Relaxed structures: Fm-3m PtIn2(110) on P212121 GeF2(011)

3 cells of PtIn2(110) on 2 of GeF2(011), with [1-10] along [100]; the film is strained by −1.5% and −2.3% in the plane and +2.3% along its normal. The learned potential PET-MAD placed the film on the substrate, for up to three pairs of terminations. DFT then relaxed up to 6 Å on each side of the interface, with the rest of the substrate held and the rest of the film rigid, and the same atoms of each slab alone.

The interface (80 F, 40 Ge, 36 In and 18 Pt atoms), relaxed in r2SCAN+rVV10:
174
Lattice="4.4102 0 0 0 18.8833 0 0 0 48" pbc="T T F"
Ge 1.313 5.535 6.917
Ge 1.313 14.977 6.917
F 0.352 3.98 6.954
F 0.352 13.422 6.954
F 1.909 8.499 7.125
F 1.909 17.94 7.125
F 0.213 1.136 7.45
F 0.213 10.577 7.45
Ge 3.218 2.316 7.815
F 4.376 6.393 7.841
Ge 3.218 11.757 7.815
F 4.376 15.834 7.841
Ge 1.007 8.966 8.575
Ge 1.007 18.407 8.575
F 2.07 5.08 8.726
F 2.07 14.521 8.726
F 2.417 0.841 8.988
F 2.417 10.283 8.988
F 4.08 2.845 9.407
F 4.08 12.287 9.407
F 2.612 7.481 9.702
F 2.612 16.923 9.702
Ge 3.391 5.87 9.946
Ge 3.391 15.311 9.946
Ge 1.103 2.68 11.056
Ge 1.103 12.122 11.056
F 0.314 1.006 11.333
F 0.314 10.448 11.333
F 1.893 5.616 11.495
F 1.893 15.058 11.495
F 0.178 7.766 11.846
F 0.178 17.207 11.846
F 4.232 3.471 12.119
F 4.232 12.912 12.119
Ge 3.283 9.053 12.157
Ge 3.283 18.495 12.157
F 2.027 2.182 13.195
Ge 1.078 6.041 13.157
F 2.027 11.623 13.195
Ge 1.078 15.482 13.157
F 2.383 7.328 13.467
F 2.383 16.77 13.467
F 4.098 0.055 13.813
F 4.098 9.497 13.813
F 2.517 4.692 13.943
F 2.517 14.134 13.943
Ge 3.332 3.003 14.234
Ge 3.332 12.445 14.234
Ge 1.127 9.347 15.367
Ge 1.127 18.788 15.367
F 0.312 7.657 15.658
F 0.312 17.099 15.658
F 1.893 2.853 15.788
F 1.893 12.295 15.788
F 0.178 5.021 16.133
F 0.178 14.463 16.133
F 4.232 0.726 16.406
Ge 3.283 6.309 16.444
F 4.232 10.168 16.406
Ge 3.283 15.751 16.444
Ge 1.078 3.296 17.444
Ge 1.078 12.738 17.444
F 2.027 8.879 17.482
F 2.027 18.32 17.482
F 2.383 4.584 17.755
F 2.383 14.025 17.755
F 4.098 6.752 18.1
F 4.098 16.194 18.1
F 2.517 1.948 18.23
F 2.517 11.39 18.23
Ge 3.332 0.259 18.521
Ge 3.332 9.7 18.521
Ge 1.127 6.602 19.654
Ge 1.127 16.044 19.654
F 0.312 4.913 19.945
F 0.312 14.354 19.945
F 1.893 0.109 20.075
F 1.893 9.55 20.075
F 0.178 2.277 20.421
F 0.178 11.719 20.421
Ge 3.283 3.565 20.732
F 4.232 7.424 20.693
Ge 3.283 13.006 20.732
F 4.232 16.865 20.693
Ge 1.078 0.552 21.731
Ge 1.078 9.994 21.731
F 2.027 6.135 21.769
F 2.027 15.576 21.769
F 2.379 1.83 22.015
F 2.368 11.285 22.033
F 4.106 4.014 22.37
F 4.136 13.405 22.4
F 2.511 8.634 22.514
F 2.531 18.062 22.501
Ge 3.298 6.954 22.819
Ge 3.307 16.391 22.816
Ge 1.192 3.81 23.892
Ge 1.181 13.208 23.91
F 0.422 2.144 24.116
F 0.41 11.598 24.266
F 1.836 6.832 24.373
F 1.849 16.283 24.368
F 0.275 18.324 24.722
F 0.152 8.831 24.812
F 4.33 4.554 25.039
Ge 3.311 0.83 25.083
F 4.355 14.035 25.098
Ge 3.228 10.174 25.293
F 2.232 3.163 25.943
Ge 0.999 16.901 25.938
Ge 0.923 7.308 25.965
F 2.31 12.678 26.176
F 2.436 18.023 26.278
F 2.324 8.492 26.365
F 4.187 1.23 26.584
F 2.487 5.615 26.7
F 2.583 15.178 26.732
F 4.134 10.482 26.794
Ge 3.454 4.061 27.005
Ge 3.583 13.678 27.009
In 1.837 2.547 29.371
In 1.839 5.651 29.446
In 1.86 8.834 29.354
In 1.772 11.847 29.402
Pt 3.97 13.503 29.396
In 1.839 18.226 29.389
In 1.766 15.138 29.492
Pt 4.045 0.914 29.597
Pt 4.067 7.239 29.599
Pt 1.83 4.066 31.748
In 4.02 11.999 31.726
In 4.015 15.043 31.743
In 4.039 2.465 31.794
In 4.034 5.675 31.815
In 4.027 8.774 31.805
Pt 1.819 10.367 31.762
Pt 1.823 16.679 31.766
In 4.031 18.272 31.817
Pt 4.037 0.939 34.087
In 1.833 2.55 34.07
In 1.829 5.606 34.073
Pt 4.033 7.229 34.08
In 1.829 8.841 34.076
In 1.827 11.902 34.058
Pt 4.033 13.518 34.056
In 1.827 15.137 34.064
In 1.831 18.207 34.073
In 4.038 2.471 36.362
Pt 1.832 4.081 36.362
In 4.036 5.691 36.36
In 4.038 8.765 36.362
Pt 1.832 10.375 36.362
In 4.036 11.985 36.36
In 4.038 15.059 36.362
Pt 1.832 16.669 36.362
In 4.036 18.28 36.36
In 1.83 2.529 38.646
In 1.83 8.823 38.646
In 1.83 15.117 38.646
Pt 4.036 0.928 38.673
In 1.832 5.626 38.651
Pt 4.036 7.223 38.673
In 1.832 11.921 38.651
Pt 4.036 13.517 38.673
In 1.832 18.215 38.651
Pt 1.829 4.075 40.866
Pt 1.829 10.37 40.866
Pt 1.829 16.664 40.866
In 4.034 2.486 41.03
In 4.034 5.662 41.031
In 4.034 8.781 41.03
In 4.034 11.956 41.031
In 4.034 15.075 41.03
In 4.034 18.25 41.031

The strained slab of Fm-3m PtIn2(110) alone (36 In and 18 Pt atoms), relaxed in r2SCAN+rVV10:
54
Lattice="4.4102 0 0 0 18.8833 0 0 0 25.6" pbc="T T F"
In 1.913 2.53 6.961
In 1.912 5.613 6.96
In 1.912 8.826 6.959
In 1.912 11.907 6.959
In 1.912 15.12 6.959
In 1.913 18.2 6.958
Pt 4.118 0.923 7.166
Pt 4.117 7.22 7.167
Pt 4.117 13.514 7.166
Pt 1.913 4.074 9.312
Pt 1.912 10.368 9.314
Pt 1.913 16.663 9.315
In 4.118 2.468 9.383
In 4.118 5.681 9.386
In 4.117 8.761 9.384
In 4.117 11.975 9.385
In 4.118 15.056 9.383
In 4.118 18.27 9.386
Pt 4.118 0.93 11.664
In 1.913 2.55 11.654
In 1.913 5.603 11.652
Pt 4.118 7.224 11.664
In 1.913 8.844 11.655
In 1.913 11.898 11.653
Pt 4.118 13.519 11.664
In 1.913 15.138 11.655
In 1.913 18.193 11.653
In 4.119 2.468 13.95
Pt 1.913 4.078 13.949
In 4.117 5.689 13.948
In 4.119 8.763 13.95
Pt 1.913 10.373 13.949
In 4.117 11.983 13.948
In 4.119 15.057 13.95
Pt 1.913 16.667 13.949
In 4.117 18.277 13.948
In 1.912 2.526 16.233
In 1.913 5.624 16.238
In 1.912 8.821 16.233
In 1.913 11.918 16.238
In 1.912 15.115 16.233
In 1.913 18.213 16.238
Pt 4.117 0.926 16.26
Pt 4.117 7.221 16.26
Pt 4.117 13.515 16.26
Pt 1.91 4.073 18.453
Pt 1.91 10.367 18.453
Pt 1.91 16.662 18.453
In 4.115 2.484 18.617
In 4.115 5.659 18.618
In 4.115 8.779 18.617
In 4.115 11.954 18.618
In 4.115 15.073 18.617
In 4.115 18.248 18.618
